Relaxed structures from a DFT study of these cases:
- a single Co adatom on bare TiN(111), ending in Ti
- a 2-atom Co cluster on bare TiN(111), ending in Ti
- a 3-atom Co cluster on bare TiN(111), ending in Ti
- a 4-atom Co cluster on bare TiN(111), ending in Ti
- a 5-atom Co cluster on bare TiN(111), ending in Ti
- a 6-atom Co cluster on bare TiN(111), ending in Ti

They can include metastable forms and reference structures, such as a clean host or a free molecule. Learned potentials proposed many of the starting structures, and made any amorphous part.

A slab (Co4N36O12Ti48, net moment 1.9 μB), relaxed in PBEsol with the first 48 atoms held:
100
Lattice="10.3475 0 0 -5.1737 8.9612 0 0 0 26.7" pbc="T T F"
O 1.725 0 2
O 6.898 0 2
O -0.862 1.494 2
O 4.311 1.494 2
O 1.725 2.987 2
O 6.898 2.987 2
O -0.862 4.481 2
O 4.311 4.481 2
O -3.449 5.974 2
O 1.725 5.974 2
O -0.862 7.468 2
O 4.311 7.468 2
Ti 3.449 0 2.95
Ti 8.623 0 2.95
Ti 0.862 1.494 2.95
Ti 6.036 1.494 2.95
Ti -1.725 2.987 2.95
Ti 3.449 2.987 2.95
Ti 0.862 4.481 2.95
Ti 6.036 4.481 2.95
Ti -1.725 5.974 2.95
Ti 3.449 5.974 2.95
Ti -4.312 7.468 2.95
Ti 0.862 7.468 2.95
N 0 0 4.17
N 5.174 0 4.17
N 2.587 1.494 4.17
N 7.761 1.494 4.17
N 0 2.987 4.17
N 5.174 2.987 4.17
N -2.587 4.481 4.17
N 2.587 4.481 4.17
N 0 5.974 4.17
N 5.174 5.974 4.17
N -2.587 7.468 4.17
N 2.587 7.468 4.17
Ti 1.725 0 5.389
Ti 6.898 0 5.389
Ti -0.862 1.494 5.389
Ti 4.311 1.494 5.389
Ti 1.725 2.987 5.389
Ti 6.898 2.987 5.389
Ti -0.862 4.481 5.389
Ti 4.311 4.481 5.389
Ti -3.449 5.974 5.389
Ti 1.725 5.974 5.389
Ti -0.862 7.468 5.389
Ti 4.311 7.468 5.389
N 3.433 0.003 6.61
N 0.85 1.498 6.615
N 6.037 1.492 6.591
N -1.719 3.002 6.61
N 3.439 2.982 6.611
N 0.867 4.485 6.618
N 6.046 4.487 6.611
N -1.721 5.987 6.615
N 3.46 5.956 6.614
N 0.866 7.456 6.602
N 6.03 7.465 6.618
N 3.457 8.952 6.602
Ti 2.556 1.495 7.849
Ti 7.787 1.5 7.792
Ti -0.004 3.012 7.849
Ti 5.171 2.991 7.801
Ti -2.573 4.508 7.849
Ti 0.006 5.978 7.848
Ti 2.604 7.438 7.82
Ti -2.606 7.484 7.849
Ti -0.019 8.942 7.792
Ti 5.168 8.958 7.848
Ti 2.59 4.46 7.857
Ti 5.19 5.961 7.856
N 4.285 1.488 9.004
N 6.916 3.007 9.004
N 1.734 8.945 8.967
N 1.714 0.002 9.092
N -0.856 1.506 9.055
N 1.718 2.987 9.096
N -0.859 4.49 9.092
N 4.314 4.476 9.068
N -3.445 5.98 9.096
N 1.734 5.96 9.063
N -0.876 7.468 9.055
N 4.319 7.453 9.063
Ti 0.85 1.496 10.149
Ti 6.034 1.498 10.082
Ti -1.721 5.986 10.149
Ti 3.521 0.009 10.177
Ti 8.58 2.929 10.177
Ti 3.532 2.969 10.192
Ti 6.01 4.4 10.192
Ti 0.87 4.488 10.157
Ti 3.425 6.016 10.19
Ti 0.906 7.526 10.182
Ti 6.026 7.465 10.157
Ti 3.377 8.953 10.182
Co 5.429 0.191 11.948
Co 7.467 1.368 11.947
Co 5.335 2.706 11.92
Co 2.319 7.931 11.965

A slab (Co4N36O12Ti48, net moment 0.4 μB), relaxed in PBEsol with the first 48 atoms held:
100
Lattice="10.3475 0 0 -5.1737 8.9612 0 0 0 26.7" pbc="T T F"
O 1.725 0 2
O 6.898 0 2
O -0.862 1.494 2
O 4.311 1.494 2
O 1.725 2.987 2
O 6.898 2.987 2
O -0.862 4.481 2
O 4.311 4.481 2
O -3.449 5.974 2
O 1.725 5.974 2
O -0.862 7.468 2
O 4.311 7.468 2
Ti 3.449 0 2.95
Ti 8.623 0 2.95
Ti 0.862 1.494 2.95
Ti 6.036 1.494 2.95
Ti -1.725 2.987 2.95
Ti 3.449 2.987 2.95
Ti 0.862 4.481 2.95
Ti 6.036 4.481 2.95
Ti -1.725 5.974 2.95
Ti 3.449 5.974 2.95
Ti -4.312 7.468 2.95
Ti 0.862 7.468 2.95
N 0 0 4.17
N 5.174 0 4.17
N 2.587 1.494 4.17
N 7.761 1.494 4.17
N 0 2.987 4.17
N 5.174 2.987 4.17
N -2.587 4.481 4.17
N 2.587 4.481 4.17
N 0 5.974 4.17
N 5.174 5.974 4.17
N -2.587 7.468 4.17
N 2.587 7.468 4.17
Ti 1.725 0 5.389
Ti 6.898 0 5.389
Ti -0.862 1.494 5.389
Ti 4.311 1.494 5.389
Ti 1.725 2.987 5.389
Ti 6.898 2.987 5.389
Ti -0.862 4.481 5.389
Ti 4.311 4.481 5.389
Ti -3.449 5.974 5.389
Ti 1.725 5.974 5.389
Ti -0.862 7.468 5.389
Ti 4.311 7.468 5.389
N 0.847 1.494 6.611
N 6.039 1.494 6.603
N 3.447 2.99 6.603
N 8.613 2.992 6.614
N 0.863 4.47 6.614
N 6.044 4.494 6.611
N -1.715 5.98 6.614
N 3.458 5.969 6.614
N -4.311 7.479 6.614
N 0.87 7.454 6.611
N -1.726 8.959 6.603
N 3.439 8.956 6.614
Ti 10.32 0.008 7.846
Ti 2.565 1.493 7.81
Ti 7.756 1.493 7.838
Ti -0.028 2.979 7.847
Ti 5.185 3.006 7.81
Ti -2.58 4.509 7.846
Ti 2.589 4.477 7.838
Ti 0.021 5.954 7.846
Ti 5.195 5.994 7.846
Ti 2.593 7.439 7.846
Ti -2.585 7.471 7.838
Ti 0.011 8.942 7.81
N 1.71 0 9.037
N 4.312 1.494 8.993
N 1.71 2.987 9.037
N 6.906 3 9.037
N 4.319 4.494 9.037
N -0.855 7.455 9.037
N 1.732 8.949 9.037
N 9.464 1.494 9.085
N -0.862 4.481 9.083
N -3.438 5.993 9.085
N 1.735 5.956 9.085
N 4.311 7.468 9.083
Ti 8.6 0.001 10.152
Ti 3.48 0.053 10.197
Ti 0.923 1.494 10.167
Ti 5.976 1.494 10.197
Ti 3.48 2.936 10.197
Ti 8.6 2.987 10.152
Ti 6.006 4.429 10.166
Ti 0.875 4.461 10.152
Ti -1.713 5.995 10.152
Ti 3.461 5.954 10.152
Ti -4.299 7.489 10.152
Ti 0.832 7.521 10.166
Co 5.042 0.228 11.935
Co 2.85 1.493 11.935
Co 5.042 2.758 11.936
Co 4.311 1.492 13.639

A slab (Co4N36O12Ti48, net moment 11.2 μB), relaxed in r2SCAN+rVV10 with the first 48 atoms held:
100
Lattice="10.3475 0 0 -5.1737 8.9612 0 0 0 26.7" pbc="T T F"
O 1.725 0 2
O 6.898 0 2
O -0.862 1.494 2
O 4.311 1.494 2
O 1.725 2.987 2
O 6.898 2.987 2
O -0.862 4.481 2
O 4.311 4.481 2
O -3.449 5.974 2
O 1.725 5.974 2
O -0.862 7.468 2
O 4.311 7.468 2
Ti 3.449 0 2.95
Ti 8.623 0 2.95
Ti 0.862 1.494 2.95
Ti 6.036 1.494 2.95
Ti -1.725 2.987 2.95
Ti 3.449 2.987 2.95
Ti 0.862 4.481 2.95
Ti 6.036 4.481 2.95
Ti -1.725 5.974 2.95
Ti 3.449 5.974 2.95
Ti -4.312 7.468 2.95
Ti 0.862 7.468 2.95
N 0 0 4.17
N 5.174 0 4.17
N 2.587 1.494 4.17
N 7.761 1.494 4.17
N 0 2.987 4.17
N 5.174 2.987 4.17
N -2.587 4.481 4.17
N 2.587 4.481 4.17
N 0 5.974 4.17
N 5.174 5.974 4.17
N -2.587 7.468 4.17
N 2.587 7.468 4.17
Ti 1.725 0 5.389
Ti 6.898 0 5.389
Ti -0.862 1.494 5.389
Ti 4.311 1.494 5.389
Ti 1.725 2.987 5.389
Ti 6.898 2.987 5.389
Ti -0.862 4.481 5.389
Ti 4.311 4.481 5.389
Ti -3.449 5.974 5.389
Ti 1.725 5.974 5.389
Ti -0.862 7.468 5.389
Ti 4.311 7.468 5.389
N 3.437 0.001 6.623
N 0.852 1.496 6.629
N 6.037 1.492 6.61
N -1.719 2.998 6.623
N 3.445 2.983 6.623
N 0.864 4.484 6.631
N 6.042 4.482 6.623
N -1.722 5.984 6.629
N 3.457 5.96 6.625
N 0.864 7.462 6.619
N 6.032 7.468 6.631
N 3.454 8.957 6.619
Ti 7.773 1.499 7.832
Ti 5.174 2.987 7.836
Ti 2.599 7.447 7.844
Ti -0.011 8.953 7.832
Ti 0.001 0.002 7.871
Ti 2.561 1.496 7.866
Ti 0.002 3.002 7.874
Ti -2.576 4.504 7.866
Ti 2.594 4.468 7.875
Ti -0.002 5.974 7.871
Ti 5.181 5.962 7.876
Ti -2.601 7.474 7.874
N 4.297 1.494 9.047
N 6.905 3.001 9.047
N 1.733 8.947 9.017
N 1.716 0 9.102
N -0.855 1.507 9.081
N 1.715 2.987 9.106
N -0.858 4.488 9.102
N 4.317 4.472 9.086
N -3.445 5.982 9.106
N 1.734 5.966 9.081
N -0.878 7.469 9.081
N 4.314 7.456 9.081
Ti 3.499 0.019 10.213
Ti 8.575 0 10.215
Ti 0.853 1.49 10.223
Ti 6.043 1.481 10.196
Ti 3.494 2.975 10.213
Ti 8.582 2.953 10.213
Ti 6.024 4.436 10.214
Ti 0.868 4.492 10.221
Ti -1.717 5.98 10.223
Ti 3.433 6.001 10.232
Ti 0.886 7.509 10.215
Ti 6.024 7.468 10.221
Co 5.429 0.112 12.092
Co 7.537 1.329 12.092
Co 5.316 2.73 12.082
Co 2.396 7.798 12.094

A slab (Co4N36O12Ti48, net moment 2.4 μB), relaxed in RPBE with the first 48 atoms held:
100
Lattice="10.3475 0 0 -5.1737 8.9612 0 0 0 26.7" pbc="T T F"
O 1.725 0 2
O 6.898 0 2
O -0.862 1.494 2
O 4.311 1.494 2
O 1.725 2.987 2
O 6.898 2.987 2
O -0.862 4.481 2
O 4.311 4.481 2
O -3.449 5.974 2
O 1.725 5.974 2
O -0.862 7.468 2
O 4.311 7.468 2
Ti 3.449 0 2.95
Ti 8.623 0 2.95
Ti 0.862 1.494 2.95
Ti 6.036 1.494 2.95
Ti -1.725 2.987 2.95
Ti 3.449 2.987 2.95
Ti 0.862 4.481 2.95
Ti 6.036 4.481 2.95
Ti -1.725 5.974 2.95
Ti 3.449 5.974 2.95
Ti -4.312 7.468 2.95
Ti 0.862 7.468 2.95
N 0 0 4.17
N 5.174 0 4.17
N 2.587 1.494 4.17
N 7.761 1.494 4.17
N 0 2.987 4.17
N 5.174 2.987 4.17
N -2.587 4.481 4.17
N 2.587 4.481 4.17
N 0 5.974 4.17
N 5.174 5.974 4.17
N -2.587 7.468 4.17
N 2.587 7.468 4.17
Ti 1.725 0 5.389
Ti 6.898 0 5.389
Ti -0.862 1.494 5.389
Ti 4.311 1.494 5.389
Ti 1.725 2.987 5.389
Ti 6.898 2.987 5.389
Ti -0.862 4.481 5.389
Ti 4.311 4.481 5.389
Ti -3.449 5.974 5.389
Ti 1.725 5.974 5.389
Ti -0.862 7.468 5.389
Ti 4.311 7.468 5.389
N 6.037 1.492 6.646
N 3.439 0.002 6.659
N 0.853 1.496 6.663
N -1.721 2.997 6.659
N 3.443 2.982 6.659
N 0.866 4.484 6.665
N 6.043 4.484 6.659
N -1.722 5.984 6.663
N 3.457 5.961 6.661
N 0.865 7.46 6.652
N 6.031 7.466 6.665
N 3.454 8.955 6.652
Ti 10.343 -0.001 7.926
Ti 2.563 1.496 7.926
Ti 7.778 1.498 7.885
Ti -0.001 3.006 7.926
Ti 5.174 2.987 7.889
Ti -2.577 4.502 7.926
Ti 2.591 4.466 7.93
Ti 0.003 5.978 7.926
Ti 5.185 5.964 7.93
Ti 2.6 7.444 7.905
Ti -2.602 7.478 7.926
Ti -0.013 8.949 7.885
N 4.29 1.489 9.124
N 6.913 3.004 9.124
N 1.732 8.948 9.096
N 1.714 0.001 9.181
N -0.856 1.506 9.159
N 1.716 2.986 9.186
N -0.857 4.491 9.181
N 4.315 4.474 9.167
N -3.444 5.981 9.186
N 1.733 5.961 9.162
N -0.876 7.469 9.159
N 4.318 7.454 9.162
Ti 3.494 0.003 10.318
Ti 0.851 1.492 10.303
Ti 6.032 1.502 10.269
Ti 3.507 2.977 10.331
Ti 8.598 2.95 10.317
Ti 6.016 4.426 10.331
Ti 0.868 4.486 10.306
Ti -1.718 5.983 10.303
Ti 3.433 6.002 10.33
Ti 0.896 7.506 10.328
Ti 6.029 7.465 10.306
Ti 3.399 8.951 10.329
Co 5.422 0.152 12.216
Co 7.505 1.354 12.215
Co 5.316 2.74 12.174
Co 2.359 7.861 12.197

A slab (Co4N36O12Ti48, net moment 2.8 μB), relaxed in r2SCAN+rVV10 with the first 48 atoms held:
100
Lattice="10.3475 0 0 -5.1737 8.9612 0 0 0 26.7" pbc="T T F"
O 1.725 0 2
O 6.898 0 2
O -0.862 1.494 2
O 4.311 1.494 2
O 1.725 2.987 2
O 6.898 2.987 2
O -0.862 4.481 2
O 4.311 4.481 2
O -3.449 5.974 2
O 1.725 5.974 2
O -0.862 7.468 2
O 4.311 7.468 2
Ti 3.449 0 2.95
Ti 8.623 0 2.95
Ti 0.862 1.494 2.95
Ti 6.036 1.494 2.95
Ti -1.725 2.987 2.95
Ti 3.449 2.987 2.95
Ti 0.862 4.481 2.95
Ti 6.036 4.481 2.95
Ti -1.725 5.974 2.95
Ti 3.449 5.974 2.95
Ti -4.312 7.468 2.95
Ti 0.862 7.468 2.95
N 0 0 4.17
N 5.174 0 4.17
N 2.587 1.494 4.17
N 7.761 1.494 4.17
N 0 2.987 4.17
N 5.174 2.987 4.17
N -2.587 4.481 4.17
N 2.587 4.481 4.17
N 0 5.974 4.17
N 5.174 5.974 4.17
N -2.587 7.468 4.17
N 2.587 7.468 4.17
Ti 1.725 0 5.389
Ti 6.898 0 5.389
Ti -0.862 1.494 5.389
Ti 4.311 1.494 5.389
Ti 1.725 2.987 5.389
Ti 6.898 2.987 5.389
Ti -0.862 4.481 5.389
Ti 4.311 4.481 5.389
Ti -3.449 5.974 5.389
Ti 1.725 5.974 5.389
Ti -0.862 7.468 5.389
Ti 4.311 7.468 5.389
N 0.853 1.494 6.627
N 6.038 1.494 6.618
N 3.448 2.989 6.618
N 8.619 2.992 6.632
N 0.86 4.475 6.632
N 6.04 4.488 6.627
N -1.719 5.976 6.632
N 3.455 5.973 6.632
N -4.313 7.474 6.632
N 0.867 7.46 6.627
N -1.725 8.96 6.618
N 3.445 8.957 6.632
Ti 2.575 1.494 7.846
Ti 5.18 2.998 7.846
Ti 0.006 8.951 7.846
Ti 10.334 0.003 7.871
Ti 7.763 1.494 7.862
Ti -0.014 2.984 7.871
Ti -2.583 4.494 7.871
Ti 2.586 4.483 7.863
Ti 0.01 5.964 7.871
Ti 5.183 5.985 7.871
Ti -2.588 7.466 7.862
Ti 2.591 7.454 7.871
N 4.311 1.494 9.029
N 9.47 1.494 9.095
N 1.712 2.989 9.067
N 6.906 2.997 9.067
N -0.862 4.481 9.108
N 4.316 4.492 9.067
N -3.441 5.988 9.095
N 1.732 5.961 9.095
N -0.858 7.456 9.067
N 4.311 7.468 9.108
N -3.462 8.959 9.067
N 1.732 8.951 9.067
Ti 3.464 0.026 10.203
Ti 8.605 0.01 10.226
Ti 0.905 1.494 10.209
Ti 6.006 1.494 10.203
Ti 3.464 2.961 10.203
Ti 8.605 2.978 10.226
Ti 6.015 4.444 10.209
Ti 0.88 4.47 10.226
Ti -1.724 5.995 10.226
Ti 3.45 5.954 10.226
Ti -4.294 7.479 10.226
Ti 0.841 7.505 10.209
Co 5.052 0.211 12.133
Co 2.831 1.494 12.133
Co 5.052 2.776 12.133
Co 4.312 1.494 13.851

A slab (Co4N36O12Ti48, net moment 0.3 μB), relaxed in RPBE with the first 48 atoms held:
100
Lattice="10.3475 0 0 -5.1737 8.9612 0 0 0 26.7" pbc="T T F"
O 1.725 0 2
O 6.898 0 2
O -0.862 1.494 2
O 4.311 1.494 2
O 1.725 2.987 2
O 6.898 2.987 2
O -0.862 4.481 2
O 4.311 4.481 2
O -3.449 5.974 2
O 1.725 5.974 2
O -0.862 7.468 2
O 4.311 7.468 2
Ti 3.449 0 2.95
Ti 8.623 0 2.95
Ti 0.862 1.494 2.95
Ti 6.036 1.494 2.95
Ti -1.725 2.987 2.95
Ti 3.449 2.987 2.95
Ti 0.862 4.481 2.95
Ti 6.036 4.481 2.95
Ti -1.725 5.974 2.95
Ti 3.449 5.974 2.95
Ti -4.312 7.468 2.95
Ti 0.862 7.468 2.95
N 0 0 4.17
N 5.174 0 4.17
N 2.587 1.494 4.17
N 7.761 1.494 4.17
N 0 2.987 4.17
N 5.174 2.987 4.17
N -2.587 4.481 4.17
N 2.587 4.481 4.17
N 0 5.974 4.17
N 5.174 5.974 4.17
N -2.587 7.468 4.17
N 2.587 7.468 4.17
Ti 1.725 0 5.389
Ti 6.898 0 5.389
Ti -0.862 1.494 5.389
Ti 4.311 1.494 5.389
Ti 1.725 2.987 5.389
Ti 6.898 2.987 5.389
Ti -0.862 4.481 5.389
Ti 4.311 4.481 5.389
Ti -3.449 5.974 5.389
Ti 1.725 5.974 5.389
Ti -0.862 7.468 5.389
Ti 4.311 7.468 5.389
N 3.449 0 6.653
N 0.851 1.494 6.659
N 6.037 1.494 6.653
N 3.449 2.988 6.653
N 8.615 2.991 6.661
N 0.863 4.472 6.661
N 6.041 4.49 6.659
N -1.718 5.979 6.661
N 3.456 5.969 6.661
N -4.311 7.476 6.661
N 0.868 7.458 6.659
N 3.441 8.958 6.661
Ti 10.322 0.008 7.923
Ti 2.569 1.494 7.9
Ti 7.756 1.494 7.918
Ti -0.025 2.98 7.923
Ti 5.183 3.003 7.899
Ti -2.581 4.506 7.923
Ti 2.589 4.476 7.918
Ti 0.019 5.956 7.923
Ti 5.193 5.992 7.923
Ti 2.593 7.442 7.923
Ti -2.584 7.472 7.918
Ti 0.009 8.946 7.9
N 1.71 0 9.144
N 4.311 1.494 9.121
N 1.71 2.987 9.144
N 6.905 3 9.144
N 4.319 4.493 9.144
N -0.855 7.456 9.144
N 1.731 8.949 9.144
N 9.463 1.494 9.176
N -0.862 4.481 9.177
N -3.438 5.994 9.176
N 1.736 5.955 9.176
N 4.311 7.468 9.177
Ti 8.604 0.001 10.302
Ti 0.9 1.494 10.305
Ti 8.604 2.987 10.302
Ti 6.017 4.448 10.305
Ti 0.872 4.465 10.302
Ti -1.716 5.99 10.302
Ti 3.458 5.958 10.302
Ti -4.302 7.484 10.302
Ti 0.843 7.5 10.305
Ti 3.472 0.039 10.354
Ti 5.991 1.494 10.354
Ti 3.472 2.948 10.354
Co 5.063 0.191 12.179
Co 2.808 1.494 12.179
Co 5.063 2.796 12.179
Co 4.311 1.494 13.927

A slab (Co5N36O12Ti48, net moment 3.2 μB), relaxed in PBEsol with the first 48 atoms held:
101
Lattice="10.3475 0 0 -5.1737 8.9612 0 0 0 26.7" pbc="T T F"
O 1.725 0 2
O 6.898 0 2
O -0.862 1.494 2
O 4.311 1.494 2
O 1.725 2.987 2
O 6.898 2.987 2
O -0.862 4.481 2
O 4.311 4.481 2
O -3.449 5.974 2
O 1.725 5.974 2
O -0.862 7.468 2
O 4.311 7.468 2
Ti 3.449 0 2.95
Ti 8.623 0 2.95
Ti 0.862 1.494 2.95
Ti 6.036 1.494 2.95
Ti -1.725 2.987 2.95
Ti 3.449 2.987 2.95
Ti 0.862 4.481 2.95
Ti 6.036 4.481 2.95
Ti -1.725 5.974 2.95
Ti 3.449 5.974 2.95
Ti -4.312 7.468 2.95
Ti 0.862 7.468 2.95
N 0 0 4.17
N 5.174 0 4.17
N 2.587 1.494 4.17
N 7.761 1.494 4.17
N 0 2.987 4.17
N 5.174 2.987 4.17
N -2.587 4.481 4.17
N 2.587 4.481 4.17
N 0 5.974 4.17
N 5.174 5.974 4.17
N -2.587 7.468 4.17
N 2.587 7.468 4.17
Ti 1.725 0 5.389
Ti 6.898 0 5.389
Ti -0.862 1.494 5.389
Ti 4.311 1.494 5.389
Ti 1.725 2.987 5.389
Ti 6.898 2.987 5.389
Ti -0.862 4.481 5.389
Ti 4.311 4.481 5.389
Ti -3.449 5.974 5.389
Ti 1.725 5.974 5.389
Ti -0.862 7.468 5.389
Ti 4.311 7.468 5.389
N 8.618 0.006 6.617
N 0.848 1.494 6.602
N 6.041 1.488 6.605
N 3.45 2.989 6.595
N 8.606 2.993 6.615
N 0.855 4.482 6.605
N 6.04 4.497 6.612
N -1.717 5.973 6.617
N 3.461 5.986 6.612
N -4.306 7.478 6.615
N 0.876 7.456 6.615
N -1.717 8.949 6.602
Ti 10.334 0.006 7.847
Ti 2.57 1.464 7.78
Ti -0.033 2.99 7.829
Ti 5.193 2.995 7.801
Ti 2.584 4.501 7.801
Ti -2.575 7.459 7.846
Ti 0.019 8.934 7.829
Ti 7.744 1.501 7.854
Ti 7.75 4.496 7.859
Ti 0.014 5.964 7.854
Ti 5.189 6.001 7.854
Ti 2.606 7.467 7.859
N 4.32 1.48 8.974
N 1.709 2.987 8.974
N 4.327 4.509 9.014
N -3.457 8.948 9.046
N 9.469 1.494 9.069
N 6.902 3.002 9.077
N -0.873 4.485 9.075
N -3.443 5.982 9.104
N 1.736 5.985 9.077
N -0.854 7.454 9.07
N 4.316 7.477 9.104
N 1.733 8.954 9.075
Ti 3.454 2.994 10.085
Ti -4.301 7.487 10.147
Ti 8.619 0.013 10.163
Ti 3.481 0.065 10.182
Ti 5.963 1.495 10.195
Ti 0.903 1.554 10.182
Ti -1.669 2.992 10.193
Ti 0.9 4.418 10.195
Ti 5.998 4.426 10.186
Ti 3.421 5.914 10.187
Ti -1.712 5.977 10.163
Ti 0.839 7.518 10.193
Co 4.837 0.495 11.981
Co 2.716 1.723 11.952
Co 0.589 2.943 11.979
Co 4.813 2.873 11.971
Co 2.659 4.112 11.973

A slab (Co5N36O12Ti48, net moment 4.4 μB), relaxed in PBEsol with the first 48 atoms held:
101
Lattice="10.3475 0 0 -5.1737 8.9612 0 0 0 26.7" pbc="T T F"
O 1.725 0 2
O 6.898 0 2
O -0.862 1.494 2
O 4.311 1.494 2
O 1.725 2.987 2
O 6.898 2.987 2
O -0.862 4.481 2
O 4.311 4.481 2
O -3.449 5.974 2
O 1.725 5.974 2
O -0.862 7.468 2
O 4.311 7.468 2
Ti 3.449 0 2.95
Ti 8.623 0 2.95
Ti 0.862 1.494 2.95
Ti 6.036 1.494 2.95
Ti -1.725 2.987 2.95
Ti 3.449 2.987 2.95
Ti 0.862 4.481 2.95
Ti 6.036 4.481 2.95
Ti -1.725 5.974 2.95
Ti 3.449 5.974 2.95
Ti -4.312 7.468 2.95
Ti 0.862 7.468 2.95
N 0 0 4.17
N 5.174 0 4.17
N 2.587 1.494 4.17
N 7.761 1.494 4.17
N 0 2.987 4.17
N 5.174 2.987 4.17
N -2.587 4.481 4.17
N 2.587 4.481 4.17
N 0 5.974 4.17
N 5.174 5.974 4.17
N -2.587 7.468 4.17
N 2.587 7.468 4.17
Ti 1.725 0 5.389
Ti 6.898 0 5.389
Ti -0.862 1.494 5.389
Ti 4.311 1.494 5.389
Ti 1.725 2.987 5.389
Ti 6.898 2.987 5.389
Ti -0.862 4.481 5.389
Ti 4.311 4.481 5.389
Ti -3.449 5.974 5.389
Ti 1.725 5.974 5.389
Ti -0.862 7.468 5.389
Ti 4.311 7.468 5.389
N 3.462 0.002 6.602
N 8.604 0.003 6.611
N 0.87 1.502 6.591
N 6.026 1.498 6.62
N 3.459 3.012 6.612
N 8.617 2.979 6.613
N 0.87 4.487 6.616
N 6.045 4.478 6.615
N -1.714 5.953 6.613
N 3.444 5.986 6.613
N -4.304 7.463 6.592
N 0.852 7.467 6.619
Ti 10.334 0.001 7.764
Ti 2.618 1.511 7.799
Ti 0.001 2.994 7.813
Ti 5.174 5.967 7.813
Ti -2.555 7.45 7.799
Ti 5.17 0.001 7.854
Ti 7.73 1.487 7.854
Ti 5.181 3.007 7.861
Ti 7.763 4.448 7.861
Ti 2.588 4.513 7.859
Ti 0.006 5.957 7.862
Ti 2.556 7.479 7.854
N 1.746 0.003 8.955
N 9.464 1.485 9.009
N 1.744 3.011 9.027
N -3.43 5.955 9.028
N 4.29 7.481 9.009
N 6.891 0.003 9.11
N 4.319 1.511 9.072
N 6.888 2.987 9.115
N -0.859 4.476 9.084
N 4.314 4.49 9.084
N 1.714 5.979 9.114
N -0.854 7.455 9.072
Ti 0.874 1.494 10.097
Ti -4.299 7.476 10.097
Ti 3.377 0.004 10.185
Ti 8.708 0.005 10.205
Ti 6.031 1.508 10.16
Ti 3.42 2.948 10.195
Ti -1.655 2.964 10.188
Ti 0.837 4.405 10.208
Ti 6.009 4.566 10.209
Ti -1.755 6.025 10.196
Ti 3.519 6.008 10.185
Ti 0.857 7.464 10.16
Co 0.055 2.518 11.931
Co 5.213 6.459 11.931
Co 0.221 0.005 11.961
Co 2.257 1.204 11.97
Co -2.92 7.759 11.969

A slab (Co5N36O12Ti48, net moment 4.2 μB), relaxed in PBEsol with the first 48 atoms held:
101
Lattice="10.3475 0 0 -5.1737 8.9612 0 0 0 26.7" pbc="T T F"
O 1.725 0 2
O 6.898 0 2
O -0.862 1.494 2
O 4.311 1.494 2
O 1.725 2.987 2
O 6.898 2.987 2
O -0.862 4.481 2
O 4.311 4.481 2
O -3.449 5.974 2
O 1.725 5.974 2
O -0.862 7.468 2
O 4.311 7.468 2
Ti 3.449 0 2.95
Ti 8.623 0 2.95
Ti 0.862 1.494 2.95
Ti 6.036 1.494 2.95
Ti -1.725 2.987 2.95
Ti 3.449 2.987 2.95
Ti 0.862 4.481 2.95
Ti 6.036 4.481 2.95
Ti -1.725 5.974 2.95
Ti 3.449 5.974 2.95
Ti -4.312 7.468 2.95
Ti 0.862 7.468 2.95
N 0 0 4.17
N 5.174 0 4.17
N 2.587 1.494 4.17
N 7.761 1.494 4.17
N 0 2.987 4.17
N 5.174 2.987 4.17
N -2.587 4.481 4.17
N 2.587 4.481 4.17
N 0 5.974 4.17
N 5.174 5.974 4.17
N -2.587 7.468 4.17
N 2.587 7.468 4.17
Ti 1.725 0 5.389
Ti 6.898 0 5.389
Ti -0.862 1.494 5.389
Ti 4.311 1.494 5.389
Ti 1.725 2.987 5.389
Ti 6.898 2.987 5.389
Ti -0.862 4.481 5.389
Ti 4.311 4.481 5.389
Ti -3.449 5.974 5.389
Ti 1.725 5.974 5.389
Ti -0.862 7.468 5.389
Ti 4.311 7.468 5.389
N 3.428 0.006 6.617
N 8.628 0.007 6.597
N 0.862 1.505 6.619
N 6.029 1.497 6.604
N -1.71 3.001 6.61
N 3.45 2.979 6.618
N 0.87 4.486 6.616
N 6.047 4.472 6.613
N -1.726 5.986 6.614
N 3.459 5.962 6.607
N 0.853 7.472 6.599
N 6.035 7.466 6.612
Ti 0.006 0.005 7.832
Ti 5.139 0.007 7.83
Ti 7.761 1.514 7.801
Ti 5.174 2.983 7.845
Ti -2.568 4.495 7.845
Ti 2.606 4.46 7.849
Ti 5.191 5.948 7.839
Ti -0.007 5.975 7.833
Ti 2.589 7.458 7.785
Ti 2.565 1.497 7.874
Ti 0.021 3.013 7.86
Ti -2.611 7.475 7.861
N 6.877 0.008 8.971
N -0.861 1.503 9.03
N 6.909 3.003 9.048
N 1.741 5.965 9.007
N 4.321 7.464 8.988
N 1.714 0.013 9.104
N 4.301 1.499 9.077
N 1.724 2.989 9.12
N -0.842 4.503 9.095
N 4.327 4.467 9.09
N -3.44 5.969 9.091
N -0.888 7.474 9.057
Ti 3.45 6.039 10.149
Ti 0.882 7.5 10.13
Ti 3.501 0.009 10.201
Ti 8.576 0.005 10.159
Ti 0.8 1.465 10.213
Ti 6.079 1.46 10.183
Ti 3.458 2.987 10.164
Ti 8.608 2.953 10.156
Ti 0.9 4.537 10.172
Ti 6.058 4.476 10.154
Ti -1.711 5.991 10.154
Ti 5.979 7.496 10.172
Co 8.042 1.327 11.96
Co 2.309 7.012 12.017
Co 4.369 8.233 12.043
Co 0.878 8.919 12.02
Co 2.661 8.671 13.503
